Relaxed structures from a DFT study of interstitial H near the interface of SiO2 on the polar faces of 4H-SiC

They can include metastable forms and reference structures, such as a clean host or a free molecule. Learned potentials proposed many of the starting structures, and made any amorphous part.

A periodic cell (C182H17O126Si240, net moment 1 μB), relaxed in HSE06:
565
Lattice="10.6704 11.089 0 -11.524 11.089 0 -0.8096 0.6209 25.9901" pbc="T T T"
C 4.045 4.634 0.536
C 3.639 15.722 0.512
C -7.925 7.628 0.639
C -4.939 6.868 0.715
C 6.154 6.875 0.701
C -2.821 9.038 0.712
C 8.281 9.038 0.711
C 2.337 10.538 0.735
C -3.555 12.14 0.743
C 7.54 12.142 0.737
C -6.586 12.728 0.662
C 4.514 12.722 0.668
C 0.549 16.388 0.734
C 1.889 2.382 0.783
C -1.079 3.056 0.808
C 0.976 5.3 0.771
C -1.906 6.074 0.822
C 3.167 7.577 0.818
C 0.19 8.286 0.82
C -5.788 9.821 0.795
C 5.307 9.809 0.798
C -8.775 10.565 0.774
C -0.664 11.2 0.775
C 10.43 11.207 0.782
C 1.465 13.469 0.78
C -1.504 14.143 0.803
C -4.492 14.987 0.783
C 6.61 14.984 0.793
C -2.334 17.159 0.815
C -0.239 19.381 0.817
Si 3.205 13.986 1.249
Si 2.33 16.942 1.18
Si 2.748 5.824 1.272
Si -6.218 8.09 1.344
Si -4.06 10.332 1.285
Si 7.035 10.328 1.277
Si -7.895 13.986 1.256
Si -5.791 16.227 1.296
Si 5.313 16.222 1.304
Si 0.608 3.578 1.411
Si -2.357 4.326 1.405
Si -3.24 7.328 1.358
Si 4.881 8.083 1.368
Si 1.898 8.813 1.374
Si -1.109 9.499 1.386
Si -7.058 11.048 1.374
Si 4.04 11.036 1.367
Si 1.047 11.74 1.379
Si -10.061 11.753 1.399
Si -4.923 13.271 1.361
Si 6.175 13.268 1.364
Si 0.186 14.668 1.401
Si -2.785 15.412 1.399
Si -0.648 17.675 1.446
Si -3.668 18.415 1.351
Si 1.472 19.911 1.355
Si -1.538 20.593 1.389
Si -0.222 6.588 1.463
Si -1.884 12.454 1.508
Si 9.208 12.457 1.51
C 2.328 16.932 3.131
C 2.751 5.824 3.191
C -3.219 7.322 3.241
C -6.217 8.074 3.226
C 4.888 8.071 3.248
C -4.061 10.315 3.2
C 7.037 10.314 3.198
C 4.036 11.034 3.248
C -4.926 13.243 3.245
C 6.171 13.241 3.248
C -7.902 13.985 3.181
C 3.198 13.988 3.173
C -5.795 16.204 3.201
C 5.303 16.202 3.203
C -3.646 18.41 3.236
C 1.481 19.896 3.241
C 0.621 3.607 3.285
C -2.359 4.359 3.275
C -0.219 6.574 3.312
C 1.903 8.811 3.26
C -1.095 9.522 3.268
C -7.059 11.037 3.251
C -10.053 11.757 3.276
C 1.05 11.752 3.261
C -1.917 12.477 3.341
C 9.176 12.477 3.343
C 0.196 14.698 3.275
C -2.786 15.447 3.27
C -0.644 17.661 3.297
C -1.522 20.611 3.268
Si 4.453 6.34 3.848
Si -4.503 8.574 3.841
Si 6.597 8.573 3.848
Si 4.886 14.477 3.85
Si 1.918 15.216 3.828
Si 4.024 17.432 3.829
Si 0.211 1.893 3.934
Si 2.341 4.114 3.857
Si -0.65 4.844 3.907
Si -3.658 5.597 3.861
Si 1.499 7.073 3.877
Si -1.514 7.807 3.899
Si -7.488 9.309 3.872
Si 3.609 9.307 3.879
Si 0.62 10.027 3.894
Si -2.369 10.751 3.905
Si 8.726 10.751 3.905
Si -5.35 11.52 3.868
Si 5.746 11.518 3.866
Si -8.336 12.267 3.868
Si 2.762 12.267 3.861
Si -0.21 12.982 3.923
Si -3.222 13.723 3.895
Si 7.873 13.724 3.898
Si -6.212 14.478 3.851
Si -1.077 15.933 3.897
Si -4.085 16.685 3.857
Si 1.074 18.161 3.856
Si -1.941 18.893 3.892
Si 0.194 21.115 3.889
C 4.457 6.343 5.745
C -4.506 8.567 5.739
C 6.595 8.567 5.744
C 4.888 14.471 5.748
C 1.919 15.215 5.737
C -4.081 16.686 5.749
C 4.028 17.433 5.731
C 1.069 18.163 5.75
C 0.201 1.896 5.805
C 2.344 4.119 5.758
C -0.653 4.849 5.782
C -3.654 5.597 5.75
C 1.495 7.074 5.765
C -1.512 7.809 5.779
C -7.488 9.305 5.764
C 3.609 9.305 5.771
C 0.621 10.032 5.785
C -2.372 10.755 5.783
C 8.725 10.755 5.784
C -5.353 11.507 5.758
C 5.744 11.506 5.757
C -8.338 12.261 5.768
C 2.759 12.262 5.763
C -0.222 12.985 5.796
C -3.225 13.721 5.774
C 7.871 13.722 5.777
C -6.21 14.471 5.75
C -1.08 15.939 5.774
C -1.938 18.896 5.773
C 0.196 21.118 5.78
Si 0.64 3.626 6.393
Si -2.369 4.361 6.378
Si 2.765 5.842 6.394
Si -0.215 6.579 6.379
Si -3.232 7.329 6.365
Si -6.211 8.067 6.372
Si 4.888 8.068 6.378
Si 1.909 8.8 6.398
Si -1.086 9.533 6.404
Si -4.081 10.278 6.398
Si 7.017 10.278 6.4
Si -7.058 11.026 6.394
Si 4.039 11.027 6.394
Si -10.041 11.756 6.409
Si 1.057 11.758 6.407
Si -1.943 12.484 6.386
Si 9.152 12.484 6.39
Si -4.937 13.227 6.38
Si 6.16 13.226 6.38
Si -7.908 13.979 6.398
Si 3.188 13.982 6.388
Si 0.216 14.718 6.38
Si -2.795 15.451 6.374
Si -5.792 16.2 6.368
Si 5.304 16.201 6.362
Si 2.338 16.933 6.384
Si -0.641 17.668 6.371
Si -3.657 18.417 6.365
Si 1.483 19.887 6.392
Si -1.513 20.62 6.401
C -3.235 7.334 8.239
C -5.796 16.201 8.248
C 5.3 16.202 8.243
C -0.637 17.672 8.246
C -3.661 18.422 8.239
C 0.645 3.628 8.267
C -2.366 4.358 8.254
C 2.761 5.842 8.288
C -0.211 6.583 8.252
C -6.21 8.065 8.266
C 4.888 8.066 8.271
C -9.189 8.798 8.28
C 1.908 8.799 8.285
C -1.085 9.536 8.286
C -4.082 10.281 8.288
C 7.015 10.282 8.29
C -7.061 11.022 8.289
C 4.036 11.023 8.289
C -10.044 11.76 8.296
C 1.054 11.761 8.294
C -1.945 12.481 8.257
C 9.15 12.48 8.26
C -4.942 13.216 8.261
C 6.155 13.216 8.261
C -7.908 13.974 8.293
C 3.188 13.976 8.285
C 0.22 14.718 8.257
C -2.792 15.447 8.251
C 2.334 16.932 8.28
C -1.512 20.625 8.284
Si -1.934 6.116 8.826
Si -1.482 14.195 8.847
Si -4.531 14.947 8.837
Si 6.565 14.948 8.836
Si -2.36 17.205 8.824
Si -1.057 3.106 8.852
Si 1.054 5.347 8.916
Si -4.933 6.832 8.888
Si -7.907 7.567 8.915
Si 3.19 7.567 8.92
Si 0.199 8.302 8.904
Si -2.8 9.047 8.903
Si -5.788 9.784 8.922
Si 5.31 9.785 8.924
Si -8.764 10.523 8.917
Si 2.333 10.524 8.917
Si -11.761 11.267 8.909
Si -0.663 11.268 8.908
Si -3.648 12.008 8.915
Si 7.448 12.008 8.917
Si -6.639 12.74 8.944
Si 4.457 12.742 8.94
Si -9.612 13.49 8.929
Si 1.485 13.492 8.924
Si -7.488 15.697 8.922
Si 3.608 15.698 8.916
Si 0.627 16.436 8.909
Si -5.358 17.921 8.89
Si -0.228 19.391 8.901
Si -3.227 20.136 8.904
C -1.045 3.093 10.71
C -1.935 6.121 10.672
C -1.471 14.182 10.706
C -4.541 14.936 10.685
C 6.556 14.937 10.684
C -2.361 17.21 10.67
C 1.052 5.342 10.822
C -4.932 6.831 10.783
C -7.905 7.568 10.819
C 3.194 7.568 10.822
C 0.194 8.295 10.791
C -2.802 9.045 10.795
C -5.788 9.784 10.824
C 5.309 9.784 10.825
C -8.77 10.524 10.803
C 2.328 10.525 10.803
C -11.766 11.275 10.799
C -0.668 11.275 10.796
C -3.645 12.012 10.823
C 7.451 12.012 10.825
C -9.616 13.499 10.832
C 1.482 13.5 10.827
C -7.485 15.698 10.826
C 3.612 15.699 10.821
C 0.625 16.432 10.816
C -5.358 17.919 10.785
C -0.233 19.384 10.789
C -3.229 20.134 10.796
C -6.643 12.739 10.87
C 4.453 12.74 10.867
Si -2.366 4.354 11.09
Si -2.791 15.443 11.089
Si -5.326 5.093 11.386
Si -0.258 6.561 11.395
Si -3.216 7.299 11.384
Si -9.201 8.799 11.416
Si 1.896 8.8 11.416
Si -1.084 9.543 11.391
Si -4.078 10.28 11.436
Si 7.02 10.28 11.438
Si -10.053 11.764 11.407
Si 1.045 11.766 11.404
Si -4.918 13.253 11.45
Si 6.178 13.254 11.449
Si -5.752 16.182 11.388
Si 2.337 16.933 11.45
Si -0.685 17.65 11.393
Si -3.642 18.388 11.386
Si -1.511 20.632 11.393
Si -1.511 1.426 11.453
Si 0.603 3.621 11.457
Si 2.764 5.843 11.454
Si -6.198 8.06 11.461
Si 4.901 8.06 11.463
Si -7.076 10.998 11.48
Si 4.022 10.999 11.477
Si -1.937 12.515 11.45
Si -7.923 13.99 11.501
Si 3.174 13.992 11.496
Si 0.177 14.711 11.453
C -2.36 4.337 12.813
C -2.786 15.426 12.811
C -5.281 5.081 13.265
C -0.287 6.53 13.294
C -3.199 7.268 13.276
C -9.222 8.795 13.288
C 1.876 8.796 13.288
C -1.082 9.558 13.259
C -4.079 10.28 13.321
C 7.018 10.28 13.325
C -10.05 11.766 13.263
C 1.048 11.767 13.259
C -5.707 16.17 13.266
C -0.714 17.619 13.292
C -3.624 18.357 13.279
C -1.51 20.646 13.26
C -1.517 1.452 13.428
C 0.561 3.625 13.408
C 2.783 5.858 13.357
C -6.182 8.054 13.401
C 4.918 8.055 13.402
C -7.08 10.979 13.401
C 4.018 10.98 13.398
C -1.943 12.541 13.424
C -4.904 13.266 13.381
C 6.192 13.267 13.379
C 0.135 14.715 13.403
C 2.356 16.947 13.353
C -7.944 14.01 13.462
C 3.154 14.012 13.456
Si -0.906 4.792 13.841
Si -3.461 5.436 13.787
Si -1.504 7.813 13.837
Si -1.332 15.881 13.838
Si -3.886 16.524 13.787
Si -1.929 18.902 13.841
Si -2.744 2.881 13.87
Si -6.545 6.297 13.916
Si 4.553 6.297 13.918
Si 1.418 7.072 13.89
Si -4.437 8.525 13.949
Si -10.482 10.045 13.879
Si 0.616 10.046 13.877
Si -2.37 10.775 13.921
Si 8.727 10.774 13.925
Si -3.17 13.97 13.869
Si 0.992 18.16 13.888
Si 0.222 1.873 13.99
Si 2.243 4.196 14.04
Si 6.663 8.525 13.956
Si -7.546 9.214 14.03
Si 3.553 9.215 14.027
Si -5.357 11.517 13.961
Si 5.74 11.518 13.96
Si -8.366 12.235 13.96
Si 2.733 12.238 13.952
Si -0.205 12.963 13.985
Si -6.177 14.503 13.958
Si 4.919 14.504 13.955
Si 1.816 15.285 14.035
C -2.38 4.407 15.129
C -2.804 15.495 15.127
H 1.257 7.145 15.337
H 0.83 18.23 15.335
O -6.31 6.161 15.545
O 4.788 6.161 15.546
O -1.563 7.942 15.466
O -10.432 10.213 15.523
O 0.669 10.217 15.52
O -1.985 19.032 15.471
O 0.422 1.656 15.65
O -4.113 8.56 15.579
O 6.992 8.56 15.586
O -7.784 8.936 15.647
O 3.32 8.937 15.643
O -2.367 10.511 15.551
O 8.733 10.511 15.555
O -5.465 11.526 15.577
O 5.627 11.532 15.576
O -8.577 12.114 15.589
O 2.524 12.122 15.581
O -0.004 12.749 15.645
O -6.016 14.718 15.588
O 5.078 14.717 15.586
O 1.984 4.485 15.655
O 1.557 15.572 15.651
Si -2.618 9 16.11
Si -3.037 20.091 16.119
H -2.398 4.447 16.213
Si -10.002 11.631 16.214
Si 1.101 11.638 16.203
H -2.821 15.536 16.212
Si -6.348 16.002 16.514
Si 4.747 16.001 16.512
H -0.712 1.762 17.081
Si 2.39 5.134 17.091
O 2.43 6.749 17.085
Si -8.049 8.247 17.106
Si 3.068 8.242 17.1
Si -5.314 11.838 17.139
Si 5.781 11.836 17.138
H -1.134 12.846 17.089
Si 1.961 16.222 17.087
O 1.999 17.836 17.082
O -4.081 12.861 17.314
O 7.009 12.862 17.32
O -7.654 15.661 17.398
O 3.44 15.659 17.397
O -4.841 5.272 17.65
O -2.366 8.936 17.675
O 4.448 12.544 17.741
O -6.645 12.557 17.731
O -5.265 16.364 17.65
O -2.778 20.035 17.687
O -6.601 8.2 17.803
O 4.528 8.177 17.778
O -9.884 11.492 17.814
O 1.227 11.503 17.802
O -1.094 1.545 17.94
O -5.051 10.408 17.864
O 6.056 10.403 17.853
O -1.519 12.633 17.948
O -9.055 9.09 18.053
O 2.078 9.1 18.051
O 1.5 4.589 18.326
O 1.069 15.676 18.32
Si 8.166 13.239 18.381
Si -2.929 13.251 18.375
O -2.402 3.772 18.512
O -2.817 14.873 18.491
Si -5.545 9.071 18.639
Si 5.566 9.063 18.622
O -2.169 6.472 18.709
O -2.591 17.568 18.697
Si -2.743 7.976 18.911
Si -9.634 10.319 18.933
Si 1.463 10.324 18.913
Si -3.142 19.075 18.928
O -4.351 8.051 19.012
O -4.753 19.165 19.039
Si -6.989 13.305 19.129
Si 4.109 13.303 19.134
Si -5.241 5.034 19.242
Si -5.661 16.126 19.243
O -8.554 13.678 19.255
O 2.549 13.691 19.267
O -6.071 14.578 19.412
O 5.039 14.568 19.409
Si -2.426 5.066 19.485
Si -2.84 16.161 19.473
Si 1.87 3.695 19.64
O 0.036 10.031 19.597
Si 1.447 14.798 19.643
H -6.703 17.032 19.718
H 4.377 17.018 19.713
O -0.37 21.122 19.663
O 7.735 12.534 19.773
O -3.373 12.574 19.774
O 4.835 9.548 19.964
O -6.23 9.558 20.004
O -3.901 5.226 20.129
O -8.589 10.649 20.147
O 2.487 10.66 20.148
O -4.314 16.309 20.123
O 0.505 3.003 20.169
O -2.104 8.615 20.231
O 0.092 14.096 20.182
O 4.512 12.248 20.282
O -6.576 12.252 20.271
O -2.476 19.671 20.257
Si 4.041 10.758 20.646
O -1.746 15.943 20.633
O -1.34 4.84 20.652
Si -7.045 10.769 20.669
Si -1.045 9.705 20.752
Si -1.442 20.77 20.818
O 2.435 4.612 20.88
O 2.005 15.738 20.868
Si -0.534 3.582 21.281
O -1.866 10.993 21.276
O 9.22 10.957 21.316
Si 8.229 12.24 21.275
Si -2.866 12.269 21.27
Si -0.948 14.692 21.284
O -1.569 2.442 21.729
O 1.007 6.635 21.675
O -1.992 13.557 21.732
O 0.647 17.783 21.771
O -0.264 9.004 21.976
O -0.666 20.093 22.069
Si 1.631 5.213 22.158
O -6.591 10.706 22.224
O 4.531 10.657 22.196
O -4.183 12.039 22.203
O 6.9 12.037 22.2
Si 1.234 16.324 22.175
O 0.397 4.185 22.481
O -0.017 15.307 22.479
Si 0.22 7.644 22.668
Si -0.219 18.719 22.766
Si 5.617 11.524 23.067
Si -5.48 11.55 23.068
O -1.535 17.873 23.224
O -1.056 6.832 23.262
Si 2.729 8.911 23.433
O 2.483 5.501 23.504
O 2.121 16.546 23.51
O 1.335 8.086 23.778
O 4.735 12.608 23.844
O -6.296 12.695 23.84
O 0.732 19.01 24.049
O -2.214 4.487 24.14
O 2.476 10.339 24.126
O -2.681 15.548 24.126
O 4.045 8.395 24.228
O -1.334 2.046 24.343
O -6.018 6.017 24.32
O -7.157 8.205 24.289
O -4.418 8.262 24.305
O 6.178 10.648 24.287
O -4.936 10.669 24.297
O 0.004 11.236 24.34
O -1.751 13.123 24.339
O -7.421 14.826 24.261
O 3.781 14.804 24.259
O -6.551 17.165 24.315
O -4.802 19.333 24.31
O -8.719 10.126 24.353
O -2.388 10.388 24.351
O -11.089 11.269 24.353
O -8.888 12.685 24.386
O 2.135 12.797 24.444
O -2.8 21.483 24.358
Si -1.458 5.903 24.514
Si -1.918 16.961 24.494
Si 3.619 5.203 24.632
Si 3.274 16.263 24.617
Si -5.777 7.532 24.84
Si 5.317 7.577 24.82
Si -8.654 8.574 24.782
Si -3.786 9.692 24.848
Si 7.334 9.683 24.848
Si -7.442 13.32 24.766
Si 3.642 13.312 24.778
Si -9.591 11.337 24.924
Si 1.512 11.364 24.88
Si -1.456 11.629 24.903
Si 9.642 11.645 24.911
Si -2.288 3.14 25.073
Si -2.714 14.211 25.07
O -0.046 5.727 25.333
O -0.511 16.751 25.313
O -2.518 6.776 25.382
O -4.064 13.233 25.358
O 7.022 13.253 25.351
O -2.951 17.848 25.376
H 0.997 3.013 25.679
H -4.84 4.501 25.689
H 2.319 8.214 25.725
H -0.623 8.861 25.716
H 4.444 10.415 25.697
H -6.628 10.453 25.693
H 0.577 14.108 25.677
H -5.273 15.592 25.679
H -1.069 19.958 25.713
